Relaxed structures from a DFT study of these cases:
- Pd (Fm-3m)
- pseudomorphic Pd on W(100)

They can include metastable forms and reference structures, such as a clean host or a free molecule. Learned potentials proposed many of the starting structures, and made any amorphous part.

Whole layers (PdW10, net moment 0.8 μB), relaxed in r2SCAN+rVV10 with the first 2 atoms held:
11
Lattice="3.1616 0 0 0 3.1616 0 0 0 36.2" pbc="T T F"
W 0 0 2
W 1.581 1.581 3.581
W 0 0 5.149
W 1.581 1.581 6.737
W 0 0 8.305
W 1.581 1.581 9.895
W 0 0 11.466
W 1.581 1.581 13.046
W 0 0 14.634
W 1.581 1.581 16.133
Pd 0 0 17.668

Whole layers (PdW10), relaxed in PBEsol with the first 2 atoms held:
11
Lattice="3.1545 0 0 0 3.1545 0 0 0 36.1185" pbc="T T F"
W 0 0 1.996
W 1.577 1.577 3.573
W 0 0 5.134
W 1.577 1.577 6.72
W 0 0 8.284
W 1.577 1.577 9.872
W 0 0 11.438
W 1.577 1.577 13.022
W 0 0 14.598
W 1.577 1.577 16.1
Pd 0 0 17.613

Whole layers (PdW10), relaxed in rev-vdW-DF2 with the first 2 atoms held:
11
Lattice="3.172 0 0 0 3.172 0 0 0 36.3191" pbc="T T F"
W 0 0 2.007
W 1.586 1.586 3.593
W 0 0 5.165
W 1.586 1.586 6.758
W 0 0 8.332
W 1.586 1.586 9.926
W 0 0 11.502
W 1.586 1.586 13.092
W 0 0 14.681
W 1.586 1.586 16.186
Pd 0 0 17.738

Whole layers (PdW10), relaxed in RPBE with the first 2 atoms held:
11
Lattice="3.1975 0 0 0 3.1975 0 0 0 36.6112" pbc="T T F"
W 0 0 2.023
W 1.599 1.599 3.621
W 0 0 5.209
W 1.599 1.599 6.814
W 0 0 8.4
W 1.599 1.599 10.008
W 0 0 11.597
W 1.599 1.599 13.196
W 0 0 14.801
W 1.599 1.599 16.315
Pd 0 0 17.907

Whole layers (Pd2W10, net moment 0.8 μB), relaxed in r2SCAN+rVV10 with the first 2 atoms held:
12
Lattice="3.1616 0 0 0 3.1616 0 0 0 36.2" pbc="T T F"
W 0 0 2
W 1.581 1.581 3.581
W 0 0 5.148
W 1.581 1.581 6.738
W 0 0 8.304
W 1.581 1.581 9.902
W 0 0 11.463
W 1.581 1.581 13.06
W 0 0 14.635
W 1.581 1.581 16.191
Pd 0 0 17.567
Pd 1.581 1.581 19.05

Whole layers (Pd2W10), relaxed in PBEsol with the first 2 atoms held:
12
Lattice="3.1545 0 0 0 3.1545 0 0 0 36.1185" pbc="T T F"
W 0 0 1.996
W 1.577 1.577 3.573
W 0 0 5.133
W 1.577 1.577 6.721
W 0 0 8.283
W 1.577 1.577 9.875
W 0 0 11.432
W 1.577 1.577 13.031
W 0 0 14.597
W 1.577 1.577 16.154
Pd 0 0 17.517
Pd 1.577 1.577 18.983

Whole layers (Pd2W10), relaxed in rev-vdW-DF2 with the first 2 atoms held:
12
Lattice="3.172 0 0 0 3.172 0 0 0 36.3191" pbc="T T F"
W 0 0 2.007
W 1.586 1.586 3.593
W 0 0 5.163
W 1.586 1.586 6.759
W 0 0 8.33
W 1.586 1.586 9.931
W 0 0 11.497
W 1.586 1.586 13.103
W 0 0 14.679
W 1.586 1.586 16.238
Pd 0 0 17.627
Pd 1.586 1.586 19.126

Whole layers (Pd2W10), relaxed in RPBE with the first 2 atoms held:
12
Lattice="3.1975 0 0 0 3.1975 0 0 0 36.6112" pbc="T T F"
W 0 0 2.023
W 1.599 1.599 3.621
W 0 0 5.207
W 1.599 1.599 6.814
W 3.197 3.197 8.396
W 1.598 1.598 10.011
W 3.197 3.197 11.589
W 1.598 1.598 13.205
W 3.196 3.196 14.797
W 1.598 1.598 16.365
Pd 3.196 3.196 17.778
Pd 1.598 1.598 19.322

Whole layers (Pd3W10, net moment 0.8 μB), relaxed in r2SCAN+rVV10 with the first 2 atoms held:
13
Lattice="3.1616 0 0 0 3.1616 0 0 0 36.2" pbc="T T F"
W 0 0 2
W 1.581 1.581 3.581
W 0 0 5.149
W 1.581 1.581 6.738
W 0 0 8.306
W 1.581 1.581 9.9
W 0 0 11.465
W 1.581 1.581 13.058
W 0 0 14.638
W 1.581 1.581 16.17
Pd 0 0 17.58
Pd 1.581 1.581 19.064
Pd 0 0 20.536

Whole layers (Pd3W10), relaxed in PBEsol with the first 2 atoms held:
13
Lattice="3.1545 0 0 0 3.1545 0 0 0 36.1185" pbc="T T F"
W 0 0 1.995
W 1.577 1.577 3.573
W 0 0 5.135
W 1.577 1.577 6.721
W 0 0 8.285
W 1.577 1.577 9.875
W 0 0 11.436
W 1.577 1.577 13.031
W 0 0 14.602
W 1.577 1.577 16.134
Pd 0 0 17.538
Pd 1.577 1.577 19.014
Pd 0 0 20.466

Whole layers (Pd3W10), relaxed in rev-vdW-DF2 with the first 2 atoms held:
13
Lattice="3.172 0 0 0 3.172 0 0 0 36.3191" pbc="T T F"
W 0 0 2.007
W 1.586 1.586 3.593
W 0 0 5.164
W 1.586 1.586 6.758
W 0 0 8.33
W 1.586 1.586 9.927
W 0 0 11.497
W 1.586 1.586 13.099
W 0 0 14.681
W 1.586 1.586 16.214
Pd 0 0 17.641
Pd 1.586 1.586 19.147
Pd 0 0 20.638

Whole layers (Pd3W10), relaxed in RPBE with the first 2 atoms held:
13
Lattice="3.1975 0 0 0 3.1975 0 0 0 36.6112" pbc="T T F"
W 0 0 2.023
W 1.599 1.599 3.621
W 0 0 5.209
W 1.599 1.599 6.815
W 0 0 8.4
W 1.599 1.599 10.011
W 0 0 11.595
W 1.599 1.599 13.206
W 0 0 14.804
W 1.599 1.599 16.346
Pd 0 0 17.799
Pd 1.599 1.599 19.352
Pd 0 0 20.896

Whole layers (PdW10, net moment 0.8 μB), relaxed in r2SCAN+rVV10 with the first 2 atoms held:
11
Lattice="3.1616 0 0 0 3.1616 0 0 0 36.2" pbc="T T F"
W 0 0 2
W 1.581 1.581 3.581
W 0 0 5.154
W 1.581 1.581 6.737
W 0 0 8.308
W 1.581 1.581 9.892
W 0 0 11.453
W 1.581 1.581 13.061
W 0 0 14.57
Pd 1.581 1.581 16.113
W 0 0 17.344

Whole layers (PdW10), relaxed in PBEsol with the first 2 atoms held:
11
Lattice="3.1545 0 0 0 3.1545 0 0 0 36.1185" pbc="T T F"
W 0 0 1.996
W 1.577 1.577 3.573
W 0 0 5.137
W 1.577 1.577 6.721
W 0 0 8.287
W 1.577 1.577 9.867
W 0 0 11.428
W 1.577 1.577 13.028
W 0 0 14.534
Pd 1.577 1.577 16.095
W 0 0 17.347

Whole layers (PdW10), relaxed in rev-vdW-DF2 with the first 2 atoms held:
11
Lattice="3.172 0 0 0 3.172 0 0 0 36.3191" pbc="T T F"
W 0 0 2.007
W 1.586 1.586 3.593
W 0 0 5.167
W 1.586 1.586 6.759
W 0 0 8.334
W 1.586 1.586 9.922
W 0 0 11.491
W 1.586 1.586 13.102
W 0 0 14.61
Pd 1.586 1.586 16.195
W 0 0 17.466

Whole layers (PdW10), relaxed in RPBE with the first 2 atoms held:
11
Lattice="3.1975 0 0 0 3.1975 0 0 0 36.6112" pbc="T T F"
W 0 0 2.023
W 1.599 1.599 3.621
W 3.197 3.197 5.212
W 1.598 1.598 6.814
W 3.196 3.196 8.402
W 1.597 1.597 10.004
W 3.195 3.195 11.583
W 1.596 1.596 13.21
W 3.194 3.194 14.729
Pd 1.595 1.595 16.336
W 3.194 3.194 17.606
